Relaxed structures: Pb(111) on Al-ended LiAlO2(101) (γ-LiAlO2 structure)

The metal film is strained to fit the substrate, and the learned potential PET-MAD placed it. DFT then relaxed the substrate's upper half and the film's two nearest planes, with the rest of the film rigid.

The interface (36 Al, 36 Li, 72 O and 44 Pb atoms), relaxed in r2SCAN+rVV10:
188
Lattice="8.0807 -5.1427 0 8.0807 10.2854 0 0 0 33.2469" pbc="T T F"
Li 9.584 -2.562 5.5
Li 9.584 2.581 5.5
Li 9.584 7.723 5.5
O 8.494 -3.87 6.081
O 8.495 1.273 6.081
O 8.494 6.416 6.081
Li 8.352 -0.589 6.254
Li 8.352 4.554 6.254
Li 8.352 9.696 6.254
O 2.056 -1.148 6.477
O 10.137 -1.148 6.477
O 10.137 3.995 6.477
Li 2.047 0.66 6.793
Li 10.128 0.66 6.793
Li 10.128 5.803 6.793
Li 5.678 -0.898 7.146
Li 5.678 4.245 7.146
Li 13.758 4.245 7.146
O 5.776 1.044 7.212
O 5.776 6.187 7.212
O 13.856 6.187 7.212
Al 7.399 -3.447 7.369
Al 7.399 1.695 7.369
Al 7.399 6.838 7.369
O 7.33 -1.665 7.586
O 7.33 3.477 7.586
O 7.33 8.62 7.586
Al 2.741 -1.69 7.976
O 3.009 1.705 7.983
O 11.09 1.705 7.983
Al 2.741 3.452 7.976
Al 10.822 3.452 7.976
O 11.09 6.848 7.983
O 4.24 -0.852 8.418
Al 4.511 0.915 8.41
Al 12.592 0.915 8.41
O 4.24 4.291 8.418
O 12.321 4.291 8.418
Al 12.592 6.058 8.41
O 8.052 -4.273 8.824
O 8.052 0.87 8.824
O 8.052 6.012 8.824
Al 8.032 -0.891 9.026
Al 8.032 4.252 9.026
Al 8.032 9.395 9.026
O 9.645 -1.52 9.306
O 9.645 3.623 9.306
O 9.645 8.765 9.306
Li 1.597 1.633 9.478
Li 9.677 1.633 9.478
Li 9.677 6.775 9.478
Li 5.18 -1.602 9.969
O 5.033 1.492 9.987
O 13.114 1.492 9.987
Li 5.18 3.541 9.969
Li 13.261 3.541 9.969
O 13.114 6.635 9.987
Li 6.842 -4.16 10.406
O 6.989 -1.081 10.438
Li 6.842 0.983 10.406
O 6.989 4.062 10.438
O 15.07 4.062 10.438
Li 6.842 6.126 10.406
Li 2.348 -0.959 10.96
Li 10.429 -0.959 10.96
Li 10.429 4.184 10.96
O 2.381 1.067 11.124
O 10.461 1.067 11.124
O 10.461 6.21 11.124
Al 4.003 1.671 11.403
Al 12.084 1.671 11.403
Al 12.084 6.813 11.403
O 3.998 -1.716 11.616
O 3.999 3.427 11.622
O 12.084 3.428 11.603
O 7.747 -3.422 11.961
Al 7.546 -1.667 11.994
O 7.745 1.719 11.964
Al 7.547 3.475 11.994
O 7.756 6.859 11.964
Al 7.553 8.613 11.992
O 9.032 -0.845 12.437
Al 1.159 0.907 12.389
Al 9.239 0.908 12.388
O 9.037 4.291 12.438
Al 9.245 6.045 12.398
O 9.036 9.437 12.441
O 4.701 0.859 12.797
O 12.781 0.859 12.801
O 12.786 5.993 12.788
Al 4.699 -0.895 13
Al 4.703 4.245 13.009
Al 12.801 4.24 12.981
O 6.332 -1.485 13.268
O 14.426 3.645 13.269
O 6.338 3.655 13.27
Li 6.348 -3.517 13.447
Li 6.348 1.628 13.457
Li 6.37 6.748 13.457
Li 10.009 -1.611 13.894
O 1.729 1.531 13.926
O 9.808 1.531 13.927
Li 10.014 3.527 13.895
O 9.817 6.649 13.948
Li 9.999 8.659 13.905
O 3.668 -1.081 14.427
O 11.783 4.03 14.41
O 3.678 4.063 14.44
Li 11.598 6.074 14.436
Li 11.589 0.941 14.468
Li 3.5 0.956 14.461
Li 7.131 -1.001 14.961
Li 7.146 4.133 14.962
Li 15.245 4.162 14.954
O 7.203 -4.027 15.144
O 7.21 1.117 15.2
O 7.231 6.22 15.173
Al 8.823 -3.422 15.372
Al 8.836 1.726 15.381
Al 8.851 6.833 15.414
O 8.813 -1.669 15.576
O 8.834 3.473 15.595
O 8.824 8.59 15.608
O 12.605 6.847 15.845
O 4.521 1.729 15.885
O 12.65 1.691 15.925
Al 12.418 3.428 15.93
Al 4.272 -1.723 15.954
Al 4.253 3.448 15.996
O 5.744 -0.874 16.339
Al 5.906 0.837 16.325
O 13.872 4.282 16.349
Al 14.019 6.005 16.331
O 5.772 4.236 16.363
Al 5.988 5.951 16.374
O 1.481 0.911 16.72
O 9.636 0.901 16.691
O 9.604 6.003 16.765
Al 1.504 -0.799 16.885
Al 9.569 -0.818 16.879
Al 9.632 4.279 16.907
O 3.06 -1.492 17.225
O 11.209 3.613 17.198
O 3.084 3.792 17.271
Pb 11.267 1.49 18.435
Pb 10.729 6.954 18.78
Pb 1.8 2.121 18.978
Pb 6.409 -3.121 19.078
Pb 5.648 3.059 19.135
Pb 7.729 0.156 19.204
Pb 6.851 6.365 19.169
Pb 4.341 -0.086 19.336
Pb 13.12 4.19 19.361
Pb 8.269 9.343 19.431
Pb 8.781 3.463 19.478
Pb 5.189 5.399 21.787
Pb 8.901 5.803 21.837
Pb 2.359 -1.226 21.86
Pb 9.73 -0.309 21.858
Pb 3.836 2.137 21.945
Pb 11.09 3.009 21.909
Pb 12.734 6.331 21.914
Pb 8.197 -3.505 21.96
Pb 6.165 -0.708 21.995
Pb 7.377 2.578 22.094
Pb 14.816 3.456 22.164
Pb 4.283 -1.922 24.773
Pb 7.956 -1.454 24.773
Pb 2.08 0.883 24.773
Pb 5.753 1.351 24.773
Pb 9.426 1.818 24.773
Pb 13.099 2.286 24.773
Pb 3.549 4.156 24.773
Pb 7.222 4.623 24.773
Pb 10.895 5.091 24.773
Pb 14.568 5.558 24.773
Pb 8.691 7.896 24.773
Pb 6.242 -2.701 27.634
Pb 9.915 -2.234 27.634
Pb 4.038 0.104 27.634
Pb 7.712 0.571 27.634
Pb 11.385 1.039 27.634
Pb 5.508 3.377 27.634
Pb 9.181 3.844 27.634
Pb 12.854 4.312 27.634
Pb 6.977 6.649 27.634
Pb 10.65 7.117 27.634
Pb 8.446 9.922 27.634

The substrate's slab alone (36 Al, 36 Li and 72 O atoms), relaxed in r2SCAN+rVV10:
144
Lattice="8.0807 -5.1427 0 8.0807 10.2854 0 0 0 33.2469" pbc="T T F"
Li 9.584 -2.562 5.5
Li 9.584 2.581 5.5
Li 9.584 7.723 5.5
O 8.494 -3.87 6.081
O 8.495 1.273 6.081
O 8.494 6.416 6.081
Li 8.352 -0.589 6.254
Li 8.352 4.554 6.254
Li 8.352 9.696 6.254
O 2.056 -1.148 6.477
O 10.137 -1.148 6.477
O 10.137 3.995 6.477
Li 2.047 0.66 6.793
Li 10.128 0.66 6.793
Li 10.128 5.803 6.793
Li 5.678 -0.898 7.146
Li 5.678 4.245 7.146
Li 13.758 4.245 7.146
O 5.776 1.044 7.212
O 5.776 6.187 7.212
O 13.856 6.187 7.212
Al 7.399 -3.447 7.369
Al 7.399 1.695 7.369
Al 7.399 6.838 7.369
O 7.33 -1.665 7.586
O 7.33 3.477 7.586
O 7.33 8.62 7.586
Al 2.741 -1.69 7.975
O 3.009 1.705 7.983
O 11.09 1.705 7.983
Al 2.741 3.452 7.975
Al 10.822 3.452 7.975
O 11.09 6.848 7.983
O 4.24 -0.852 8.418
Al 4.511 0.915 8.41
Al 12.592 0.915 8.41
O 4.24 4.291 8.418
O 12.321 4.291 8.418
Al 12.592 6.058 8.41
O 8.052 -4.273 8.824
O 8.052 0.87 8.824
O 8.052 6.012 8.824
Al 8.032 -0.891 9.026
Al 8.032 4.252 9.026
Al 8.032 9.395 9.026
O 9.645 -1.52 9.306
O 9.645 3.623 9.306
O 9.645 8.765 9.306
Li 1.597 1.633 9.478
Li 9.677 1.633 9.478
Li 9.677 6.775 9.478
Li 5.18 -1.602 9.969
O 5.033 1.492 9.987
O 13.114 1.492 9.987
Li 5.18 3.541 9.969
Li 13.261 3.541 9.969
O 13.114 6.635 9.987
Li 6.842 -4.16 10.406
O 6.989 -1.081 10.438
Li 6.842 0.983 10.406
O 6.989 4.062 10.438
O 15.07 4.062 10.438
Li 6.842 6.126 10.406
Li 2.348 -0.959 10.96
Li 10.429 -0.959 10.96
Li 10.429 4.184 10.96
O 2.381 1.067 11.124
O 10.461 1.067 11.124
O 10.461 6.21 11.124
Al 4.003 1.671 11.403
Al 12.084 1.671 11.403
Al 12.084 6.813 11.403
O 3.991 -1.72 11.627
O 3.991 3.423 11.627
O 12.072 3.423 11.627
O 7.775 -3.423 11.932
O 7.775 1.719 11.931
O 7.775 6.862 11.931
Al 7.569 -1.668 11.979
Al 7.569 3.474 11.979
Al 7.569 8.617 11.978
O 9.054 -0.861 12.438
Al 1.169 0.894 12.403
Al 9.25 0.894 12.402
O 9.054 4.281 12.437
Al 9.25 6.037 12.403
O 9.054 9.424 12.438
O 4.701 0.849 12.793
O 12.782 0.849 12.793
O 12.782 5.992 12.793
Al 4.705 -0.909 13.012
Al 4.705 4.234 13.012
Al 12.786 4.234 13.012
O 6.343 -1.497 13.232
O 6.343 3.645 13.232
O 14.424 3.646 13.232
Li 6.368 -3.511 13.308
Li 6.368 1.632 13.309
Li 6.368 6.775 13.306
Li 10.038 -1.656 13.904
Li 10.038 3.486 13.903
Li 10.038 8.628 13.904
O 1.731 1.48 13.963
O 9.812 1.481 13.962
O 9.812 6.622 13.963
Li 3.498 0.969 14.429
Li 11.579 0.971 14.429
Li 11.579 6.113 14.428
O 3.714 -1.077 14.466
O 3.714 4.067 14.467
O 11.795 4.067 14.466
Li 7.173 -1.16 14.933
Li 7.176 3.991 14.931
Li 7.176 9.134 14.93
O 7.159 -3.949 14.971
O 7.161 1.192 14.973
O 7.158 6.331 14.968
Al 8.79 -3.452 15.402
Al 8.791 1.692 15.401
Al 8.787 6.833 15.401
O 8.857 -1.703 15.577
O 8.859 3.44 15.575
O 8.856 8.581 15.575
O 4.497 1.721 15.886
O 12.578 1.723 15.889
O 12.577 6.865 15.888
Al 5.864 0.761 15.991
Al 5.864 5.904 15.991
Al 13.944 5.905 15.992
Al 4.282 -1.697 16.065
Al 4.284 3.445 16.064
Al 12.364 3.446 16.064
O 5.838 -0.897 16.3
O 5.839 4.246 16.3
O 13.921 4.246 16.298
Al 1.644 -0.753 16.731
Al 9.729 -0.751 16.73
Al 9.726 4.394 16.73
O 1.102 0.831 16.826
O 9.19 0.834 16.825
O 9.175 5.975 16.829
O 3.119 -1.315 17.262
O 3.121 3.825 17.261
O 11.202 3.834 17.262

The strained film alone (44 Pb atoms), relaxed in r2SCAN+rVV10:
44
Lattice="8.0807 -5.1427 0 8.0807 10.2854 0 0 0 33.2469" pbc="T T F"
Pb 6.315 -2.871 19.323
Pb 9.985 -2.382 19.3
Pb 4.16 -0.057 19.285
Pb 7.638 0.416 19.313
Pb 11.518 0.82 19.259
Pb 5.598 3.177 19.289
Pb 9.062 3.724 19.311
Pb 12.966 4.274 19.317
Pb 7.011 6.482 19.283
Pb 10.668 7.024 19.277
Pb 8.374 9.694 19.291
Pb 2.351 -1.199 21.887
Pb 9.735 -0.223 21.894
Pb 3.841 2.067 21.947
Pb 11.187 3.006 21.875
Pb 8.955 5.787 21.937
Pb 8.288 -3.519 21.951
Pb 6.034 -0.775 21.958
Pb 7.478 2.515 21.95
Pb 5.323 5.359 21.962
Pb 12.641 6.302 21.965
Pb 6.772 8.615 21.969
Pb 4.283 -1.922 24.773
Pb 7.956 -1.454 24.773
Pb 2.08 0.883 24.773
Pb 5.753 1.351 24.773
Pb 9.426 1.818 24.773
Pb 13.099 2.286 24.773
Pb 3.549 4.156 24.773
Pb 7.222 4.623 24.773
Pb 10.895 5.091 24.773
Pb 14.568 5.558 24.773
Pb 8.691 7.896 24.773
Pb 6.242 -2.701 27.634
Pb 9.915 -2.234 27.634
Pb 4.038 0.104 27.634
Pb 7.712 0.571 27.634
Pb 11.385 1.039 27.634
Pb 5.508 3.377 27.634
Pb 9.181 3.844 27.634
Pb 12.854 4.312 27.634
Pb 6.977 6.649 27.634
Pb 10.65 7.117 27.634
Pb 8.446 9.922 27.634

The substrate's slab alone (36 Al, 36 Li and 72 O atoms), relaxed in r2SCAN+rVV10:
144
Lattice="8.0807 -5.1427 0 8.0807 10.2854 0 0 0 33.2469" pbc="T T F"
Li 9.584 -2.562 5.5
Li 9.584 2.581 5.5
Li 9.584 7.723 5.5
O 8.494 -3.87 6.081
O 8.495 1.273 6.081
O 8.494 6.416 6.081
Li 8.352 -0.589 6.254
Li 8.352 4.554 6.254
Li 8.352 9.696 6.254
O 2.056 -1.148 6.477
O 10.137 -1.148 6.477
O 10.137 3.995 6.477
Li 2.047 0.66 6.793
Li 10.128 0.66 6.793
Li 10.128 5.803 6.793
Li 5.678 -0.898 7.146
Li 5.678 4.245 7.146
Li 13.758 4.245 7.146
O 5.776 1.044 7.212
O 5.776 6.187 7.212
O 13.856 6.187 7.212
Al 7.399 -3.447 7.369
Al 7.399 1.695 7.369
Al 7.399 6.838 7.369
O 7.33 -1.665 7.586
O 7.33 3.477 7.586
O 7.33 8.62 7.586
Al 2.741 -1.69 7.975
O 3.009 1.705 7.983
O 11.09 1.705 7.983
Al 2.741 3.452 7.975
Al 10.822 3.452 7.975
O 11.09 6.848 7.983
O 4.24 -0.852 8.418
Al 4.511 0.915 8.41
Al 12.592 0.915 8.41
O 4.24 4.291 8.418
O 12.321 4.291 8.418
Al 12.592 6.058 8.41
O 8.052 -4.273 8.824
O 8.052 0.87 8.824
O 8.052 6.012 8.824
Al 8.032 -0.891 9.026
Al 8.032 4.252 9.026
Al 8.032 9.395 9.026
O 9.645 -1.52 9.306
O 9.645 3.623 9.306
O 9.645 8.765 9.306
Li 1.597 1.633 9.478
Li 9.677 1.633 9.478
Li 9.677 6.775 9.478
Li 5.18 -1.602 9.969
O 5.033 1.492 9.987
O 13.114 1.492 9.987
Li 5.18 3.541 9.969
Li 13.261 3.541 9.969
O 13.114 6.635 9.987
Li 6.842 -4.16 10.406
O 6.989 -1.081 10.438
Li 6.842 0.983 10.406
O 6.989 4.062 10.438
O 15.07 4.062 10.438
Li 6.842 6.126 10.406
Li 2.348 -0.959 10.96
Li 10.429 -0.959 10.96
Li 10.429 4.184 10.96
O 2.381 1.067 11.124
O 10.461 1.067 11.124
O 10.461 6.21 11.124
Al 4.003 1.671 11.403
Al 12.084 1.671 11.403
Al 12.084 6.813 11.403
O 3.99 -1.72 11.62
O 3.99 3.423 11.62
O 12.071 3.423 11.62
O 7.775 -3.423 11.936
O 7.775 1.719 11.936
O 7.775 6.862 11.936
Al 7.569 -1.664 11.981
Al 7.569 3.478 11.981
Al 7.569 8.621 11.981
O 9.059 -0.864 12.426
Al 1.17 0.89 12.404
Al 9.25 0.89 12.404
O 9.059 4.278 12.426
Al 9.25 6.033 12.404
O 9.059 9.421 12.426
O 4.697 0.849 12.796
O 12.777 0.849 12.796
O 12.777 5.991 12.796
Al 4.698 -0.912 13.009
Al 4.698 4.231 13.009
Al 12.779 4.231 13.009
O 6.336 -1.492 13.225
O 6.336 3.651 13.225
O 14.417 3.651 13.225
Li 6.371 -3.526 13.284
Li 6.371 1.617 13.284
Li 6.371 6.76 13.284
Li 10.017 -1.641 13.914
Li 10.017 3.502 13.914
Li 10.017 8.645 13.914
O 1.721 1.462 13.975
O 9.802 1.462 13.975
O 9.802 6.604 13.975
Li 3.493 0.965 14.426
Li 11.574 0.965 14.426
Li 11.574 6.107 14.426
O 3.705 -1.086 14.459
O 3.705 4.057 14.459
O 11.785 4.057 14.459
O 7.117 -3.696 15.026
Li 7.043 -1.596 15.017
O 7.117 1.446 15.026
Li 7.043 3.547 15.017
O 7.117 6.589 15.026
Li 7.043 8.689 15.017
Al 8.812 -3.441 15.426
Al 8.811 1.701 15.426
Al 8.812 6.844 15.426
O 8.882 -1.691 15.581
O 8.882 3.452 15.581
O 8.882 8.595 15.581
O 4.474 1.711 15.896
O 12.554 1.711 15.896
O 12.554 6.853 15.896
Al 5.866 0.767 15.96
Al 5.866 5.91 15.96
Al 13.947 5.91 15.96
Al 4.266 -1.702 16.06
Al 4.266 3.441 16.06
Al 12.346 3.441 16.06
O 5.83 -0.893 16.265
O 5.83 4.25 16.265
O 13.911 4.25 16.265
Al 1.643 -0.741 16.747
Al 9.724 -0.741 16.747
Al 9.724 4.402 16.747
O 1.066 0.83 16.853
O 9.147 0.83 16.853
O 9.147 5.973 16.853
O 3.125 -1.293 17.268
O 3.125 3.85 17.268
O 11.205 3.85 17.268

The strained film alone (44 Pb atoms), relaxed in r2SCAN+rVV10:
44
Lattice="8.0807 -5.1427 0 8.0807 10.2854 0 0 0 33.2469" pbc="T T F"
Pb 6.38 -2.256 19.473
Pb 10.053 -1.789 19.473
Pb 0.503 0.082 19.473
Pb 4.176 0.549 19.473
Pb 7.849 1.017 19.473
Pb 11.523 1.484 19.473
Pb 5.646 3.822 19.473
Pb 9.319 4.289 19.473
Pb 12.992 4.757 19.473
Pb 7.115 7.094 19.473
Pb 10.788 7.562 19.473
Pb 8.352 -2.947 22.113
Pb 2.475 -0.61 22.113
Pb 6.148 -0.142 22.113
Pb 9.821 0.325 22.113
Pb 3.944 2.663 22.113
Pb 7.617 3.13 22.113
Pb 11.29 3.598 22.113
Pb 14.963 4.065 22.113
Pb 5.413 5.935 22.113
Pb 9.086 6.403 22.113
Pb 12.759 6.87 22.113
Pb 6.615 -4.168 24.947
Pb 4.411 -1.362 24.947
Pb 8.084 -0.895 24.947
Pb 11.757 -0.427 24.947
Pb 2.207 1.443 24.947
Pb 5.88 1.91 24.947
Pb 9.553 2.378 24.947
Pb 13.226 2.845 24.947
Pb 7.349 5.183 24.947
Pb 11.022 5.65 24.947
Pb 8.819 8.456 24.947
Pb 6.37 -2.142 27.807
Pb 10.043 -1.674 27.807
Pb 0.493 0.196 27.807
Pb 4.166 0.664 27.807
Pb 7.839 1.131 27.807
Pb 11.512 1.599 27.807
Pb 5.635 3.936 27.807
Pb 9.308 4.404 27.807
Pb 12.981 4.871 27.807
Pb 7.105 7.209 27.807
Pb 10.778 7.676 27.807
